Relaxed structures from a DFT study of Sn on Si's site at the stacking fault (4,1) on (0001) in SiC (P63mc); 4H polytype

They can include metastable forms, forms that only their symmetry keeps from distorting, and reference structures, such as a clean host or a free molecule. Many lattices were held, and may come from another functional. Learned potentials proposed many of the starting structures, and made any amorphous part.

A periodic cell with the fault and a point defect at one site (108 C, 107 Si and 1 Sn atoms), relaxed in r2SCAN:
216
Lattice="9.2277 -5.3276 0 0 10.6552 0 0 0 22.6585" pbc="T T T"
C 3.077 -0.189 1.827
C 1.375 2.758 1.827
C 4.779 2.758 1.827
C 7.66 -2.656 1.891
C 0.008 0.004 1.889
C 6.145 0.004 1.889
C 9.206 0.022 1.891
C 7.721 2.672 1.891
C 3.077 5.319 1.889
C 6.175 5.35 1.891
C 1.531 7.961 1.891
C 4.623 7.961 1.891
Si 6.153 -3.552 2.52
Si 9.184 -3.542 2.513
Si 4.628 -0.931 2.513
Si 7.683 -0.884 2.516
Sn 3.077 1.776 2.527
Si 6.197 1.786 2.513
Si 7.698 4.444 2.516
Si 1.508 4.472 2.513
Si 4.645 4.473 2.513
Si 0.001 7.103 2.52
Si 3.077 7.095 2.516
Si 1.525 9.724 2.513
C 6.152 -3.552 4.41
C 1.539 -0.888 4.408
C 4.614 -0.887 4.408
C 7.689 -0.888 4.408
C 0.002 1.776 4.408
C 6.151 1.775 4.408
C 1.539 4.438 4.408
C 4.614 4.438 4.408
C 7.691 4.44 4.407
C 0 7.103 4.41
C 3.076 7.102 4.407
C 3.076 1.775 4.615
Si 7.689 -4.44 5.042
Si 3.076 -1.777 5.042
Si 6.152 -1.777 5.042
Si 7.691 0.888 5.042
Si 0 3.552 5.042
Si 6.153 3.552 5.042
Si 1.537 6.216 5.042
Si 4.615 6.216 5.042
Si 0 8.878 5.042
Si 1.521 0.878 5.087
Si 4.631 0.878 5.087
Si 3.076 3.571 5.087
C 3.076 -1.774 6.938
C 6.153 -1.778 6.936
C 7.692 0.887 6.936
C 0.002 3.55 6.938
C 6.15 3.55 6.938
C 9.227 3.55 6.936
C 1.538 6.217 6.936
C 4.614 6.217 6.936
C 7.688 6.214 6.936
C 1.523 0.879 6.968
C 4.629 0.879 6.968
C 3.076 3.568 6.968
Si 6.152 -3.552 7.56
Si 9.221 -3.553 7.572
Si 4.617 -0.894 7.572
Si 7.691 -0.889 7.561
Si 3.076 1.775 7.567
Si 6.159 1.775 7.572
Si 1.535 4.445 7.572
Si 4.617 4.445 7.572
Si 7.689 4.439 7.561
Si 0 7.103 7.56
Si 3.076 7.104 7.561
Si 1.535 9.761 7.572
C 6.152 -3.552 9.448
C 7.689 -0.888 9.448
C 7.691 4.44 9.448
C 0 7.103 9.448
C 3.076 7.102 9.448
C 9.224 -3.55 9.455
C 4.614 -0.892 9.455
C 3.076 1.775 9.453
C 6.155 1.777 9.455
C 1.535 4.441 9.455
C 4.617 4.441 9.455
C 1.538 9.763 9.455
Si 7.688 -2.663 10.076
Si 0 -0.001 10.076
Si 3.076 -0.002 10.077
Si 6.152 -0.001 10.076
Si 9.226 0 10.077
Si 1.537 2.664 10.077
Si 4.615 2.664 10.077
Si 7.692 2.665 10.076
Si 3.076 5.327 10.076
Si 6.154 5.328 10.076
Si 1.538 7.988 10.076
Si 4.614 7.988 10.077
C 7.689 -2.664 11.962
C 0 -0.001 11.962
C 3.076 -0.001 11.962
C 6.152 -0.001 11.962
C 9.227 0 11.962
C 1.538 2.664 11.963
C 4.614 2.663 11.962
C 7.691 2.664 11.962
C 3.076 5.327 11.962
C 6.153 5.328 11.962
C 1.538 7.989 11.962
C 4.614 7.989 11.962
Si 7.69 -4.44 12.586
Si 6.151 -1.776 12.586
Si 1.538 0.887 12.586
Si 4.614 0.887 12.586
Si 7.689 0.888 12.586
Si -0.001 3.551 12.586
Si 3.076 3.551 12.586
Si 6.152 3.551 12.585
Si 1.538 6.214 12.586
Si 4.614 6.214 12.586
Si 0.001 8.879 12.586
Si 3.076 8.878 12.586
C 7.69 -4.44 14.471
C 3.076 -1.776 14.471
C 6.151 -1.776 14.471
C 1.538 0.888 14.472
C 4.614 0.888 14.472
C 7.689 0.888 14.471
C 0 3.551 14.471
C 3.076 3.551 14.472
C 6.152 3.551 14.471
C 1.538 6.215 14.471
C 4.614 6.214 14.471
C 0.001 8.879 14.471
Si 6.152 -3.552 15.099
Si 1.538 -0.888 15.101
Si 4.614 -0.888 15.101
Si 7.69 -0.888 15.099
Si 0 1.775 15.101
Si 3.076 1.776 15.101
Si 6.152 1.775 15.101
Si 1.538 4.439 15.101
Si 4.614 4.439 15.101
Si 7.69 4.439 15.099
Si 0 7.103 15.099
Si 3.076 7.103 15.099
C 6.152 -3.552 16.988
C 1.538 -0.888 16.992
C 4.614 -0.888 16.992
C 7.691 -0.888 16.988
C 0.001 1.775 16.992
C 3.076 1.776 16.992
C 6.152 1.775 16.992
C 1.539 4.44 16.992
C 4.614 4.44 16.992
C 7.69 4.439 16.988
C 0 7.103 16.988
C 3.076 7.104 16.988
Si 3.076 -1.776 17.619
Si 6.154 -1.777 17.617
Si 1.539 0.888 17.622
Si 4.613 0.888 17.621
Si 7.691 0.887 17.617
Si 0 3.552 17.619
Si 3.076 3.551 17.621
Si 6.152 3.552 17.618
Si 9.226 3.551 17.617
Si 1.539 6.217 17.617
Si 4.614 6.217 17.617
Si 7.689 6.214 17.617
C 3.076 -1.775 19.509
C 6.156 -1.777 19.506
C 1.539 0.888 19.515
C 4.614 0.888 19.514
C 7.693 0.886 19.506
C 0.001 3.552 19.509
C 3.076 3.552 19.514
C 6.152 3.552 19.509
C 9.225 3.551 19.506
C 1.539 6.219 19.506
C 4.614 6.22 19.506
C 7.687 6.213 19.506
Si 6.152 -3.552 20.131
Si 9.222 -3.554 20.128
Si 4.62 -0.892 20.128
Si 7.692 -0.889 20.134
Si 3.077 1.776 20.146
Si 6.158 1.774 20.128
Si 1.538 4.446 20.128
Si 4.615 4.446 20.128
Si 7.689 4.439 20.134
Si 0.001 7.104 20.132
Si 3.076 7.105 20.134
Si 1.533 9.763 20.128
C 6.153 -3.552 22.017
C 9.216 -3.555 22.008
C 4.624 -0.897 22.008
C 7.69 -0.888 22.023
C 3.077 1.776 22.049
C 6.166 1.772 22.008
C 7.691 4.44 22.023
C 1.535 4.453 22.008
C 4.618 4.453 22.008
C 0.001 7.104 22.017
C 3.077 7.103 22.023
C 1.529 9.758 22.008
Si 0.002 0.001 22.65
Si 3.077 -0.037 22.627
Si 6.152 0.001 22.65
Si 1.507 2.682 22.627
Si 4.647 2.683 22.627
Si 3.077 5.327 22.65
Si 7.683 -2.663 22.653
Si 9.224 0.006 22.654
Si 7.698 2.665 22.653
Si 6.157 5.334 22.653
Si 1.536 7.985 22.654
Si 4.617 7.985 22.653

A periodic cell with the fault and a point defect at one site (108 C, 107 Si and 1 Sn atoms), relaxed in r2SCAN:
216
Lattice="9.2277 -5.3276 0 0 10.6552 0 0 0 22.6585" pbc="T T T"
Si 4.624 -2.67 -0.001
Si 6.152 -0.001 -0.002
Si 4.604 2.657 -0.001
Si 0 5.339 -0.001
Si 3.076 5.327 -0.002
Sn 0 10.654 0.005
C 4.617 -2.666 1.895
C 7.694 -2.664 1.895
C 3.075 -0.005 1.894
C 6.152 -0.001 1.896
C 1.535 2.664 1.895
C 4.612 2.662 1.895
C 7.687 2.666 1.894
C 0.001 5.33 1.895
C 3.077 5.327 1.896
C 6.154 5.323 1.894
C 1.542 7.994 1.894
C 0 -0.001 2.099
Si 6.155 -3.554 2.519
Si 4.616 -0.891 2.522
Si 7.692 -0.886 2.523
Si 3.074 1.773 2.518
Si 6.149 1.774 2.522
Si 1.538 4.442 2.522
Si 4.613 4.437 2.522
Si 0.001 7.106 2.518
Si 3.079 7.102 2.523
Si 1.556 -0.899 2.569
Si 0.001 1.795 2.569
Si 7.673 4.429 2.569
C 6.154 -3.554 4.408
C 1.553 -0.897 4.444
C 4.616 -0.891 4.411
C 7.692 -0.886 4.411
C 0.001 1.792 4.444
C 3.075 1.774 4.408
C 6.15 1.774 4.411
C 1.538 4.441 4.411
C 4.613 4.437 4.411
C 7.676 4.43 4.444
C 0.001 7.105 4.408
C 3.079 7.102 4.411
Si 6.155 -1.777 5.041
Si 4.613 0.885 5.041
Si 7.689 0.889 5.041
Si 3.074 3.551 5.041
Si 1.54 6.217 5.041
Si 4.616 6.212 5.041
Si 7.688 -4.439 5.053
Si 3.086 -1.782 5.057
Si 1.541 0.888 5.053
Si 6.143 3.545 5.057
Si 0.001 3.562 5.057
Si 0.001 8.876 5.053
C 7.689 -4.44 6.942
C 3.082 -1.78 6.944
C 6.154 -1.777 6.934
C 1.539 0.888 6.942
C 4.613 0.886 6.934
C 7.689 0.889 6.934
C 6.147 3.548 6.944
C 0 3.557 6.944
C 3.075 3.551 6.934
C 1.539 6.216 6.934
C 4.615 6.214 6.934
C 0 8.878 6.942
Si 6.151 -3.552 7.56
Si 1.54 -0.89 7.562
Si 4.617 -0.889 7.561
Si 7.689 -0.886 7.561
Si 0 1.777 7.562
Si 3.077 1.776 7.56
Si 6.15 1.773 7.561
Si 1.539 4.441 7.561
Si 4.612 4.438 7.561
Si 7.688 4.438 7.562
Si 0 7.102 7.56
Si 3.078 7.101 7.562
C 6.151 -3.551 9.446
C 1.538 -0.888 9.447
C 4.615 -0.887 9.447
C 7.689 -0.887 9.447
C 0 1.776 9.447
C 3.077 1.776 9.446
C 6.152 1.775 9.447
C 1.539 4.44 9.447
C 4.613 4.44 9.447
C 7.689 4.439 9.447
C 0 7.103 9.446
C 3.076 7.102 9.447
Si 4.613 -2.664 10.071
Si 7.689 -2.664 10.071
Si 0 0 10.071
Si 3.076 0 10.071
Si 6.152 0 10.073
Si 1.538 2.664 10.071
Si 4.614 2.664 10.071
Si 7.69 2.663 10.071
Si 0 5.327 10.071
Si 3.076 5.327 10.073
Si 6.151 5.328 10.071
Si 1.538 7.991 10.071
C 4.613 -2.663 11.957
C 7.689 -2.664 11.957
C -0.001 0 11.958
C 3.075 0 11.957
C 6.151 0 11.958
C 1.537 2.664 11.957
C 4.614 2.664 11.957
C 7.689 2.664 11.957
C 0 5.328 11.957
C 3.075 5.328 11.958
C 6.152 5.328 11.957
C 1.537 7.992 11.957
Si 7.689 -4.439 12.582
Si 3.075 -1.775 12.582
Si 6.151 -1.776 12.581
Si 1.537 0.888 12.582
Si 4.613 0.888 12.581
Si 7.69 0.889 12.581
Si -0.001 3.552 12.581
Si 3.075 3.552 12.581
Si 6.151 3.552 12.582
Si 1.537 6.216 12.581
Si 4.614 6.216 12.581
Si -0.001 8.88 12.582
C 7.689 -4.439 14.468
C 3.075 -1.776 14.468
C 6.152 -1.776 14.466
C 1.537 0.888 14.468
C 4.612 0.888 14.465
C 7.69 0.889 14.466
C -0.001 3.553 14.468
C 3.075 3.551 14.465
C 6.151 3.552 14.468
C 1.537 6.217 14.465
C 4.614 6.216 14.466
C -0.001 8.88 14.468
Si 6.151 -3.551 15.097
Si 1.537 -0.888 15.098
Si 4.615 -0.887 15.094
Si 7.688 -0.886 15.094
Si -0.001 1.777 15.098
Si 3.075 1.776 15.097
Si 6.15 1.775 15.094
Si 1.538 4.442 15.094
Si 4.611 4.44 15.094
Si 7.689 4.44 15.098
Si -0.001 7.104 15.097
Si 3.076 7.102 15.094
C 6.151 -3.552 16.989
C 1.54 -0.889 16.989
C 4.618 -0.888 16.983
C 7.687 -0.884 16.983
C -0.001 1.779 16.989
C 3.075 1.776 16.989
C 6.149 1.772 16.983
C 1.54 4.444 16.983
C 4.609 4.44 16.983
C 7.687 4.439 16.989
C -0.001 7.104 16.988
C 3.077 7.1 16.983
Si 7.689 -4.439 17.617
Si 3.085 -1.781 17.605
Si 6.154 -1.775 17.617
Si 1.538 0.888 17.617
Si 4.612 0.886 17.617
Si 7.688 0.891 17.617
Si 6.141 3.546 17.605
Si -0.001 3.563 17.605
Si 3.073 3.552 17.617
Si 1.539 6.218 17.616
Si 4.615 6.213 17.617
Si -0.001 8.879 17.617
C 7.691 -4.441 19.512
C 3.098 -1.789 19.485
C 6.159 -1.777 19.51
C 1.536 0.887 19.512
C 4.609 0.882 19.51
C 7.687 0.895 19.51
C 6.13 3.539 19.485
C 0 3.577 19.485
C 3.068 3.55 19.51
C 1.54 6.222 19.51
C 4.618 6.21 19.51
C 0 8.881 19.512
Si 6.155 -3.554 20.138
Si 1.568 -0.906 20.104
Si 4.622 -0.894 20.133
Si 7.69 -0.878 20.133
Si 0 1.811 20.104
Si 3.072 1.774 20.138
Si 6.143 1.771 20.133
Si 1.537 4.45 20.133
Si 4.605 4.434 20.133
Si 7.659 4.422 20.104
Si 0 7.107 20.138
Si 3.085 7.099 20.133
C 6.161 -3.557 22.028
C 1.701 -0.983 21.957
C 4.645 -0.9 22.023
C 7.684 -0.857 22.023
C 3.067 1.77 22.028
C 6.127 1.754 22.023
C 0 1.963 21.958
C 7.527 4.345 21.957
C 4.583 4.428 22.023
C 1.544 4.471 22.023
C 0 7.113 22.028
C 3.102 7.082 22.023
Si 7.681 -2.619 22.652
Si 3.12 -0.015 22.652
Si 7.655 2.633 22.652
Si 1.547 2.709 22.652
Si 6.108 5.312 22.652
Si 1.573 7.96 22.652
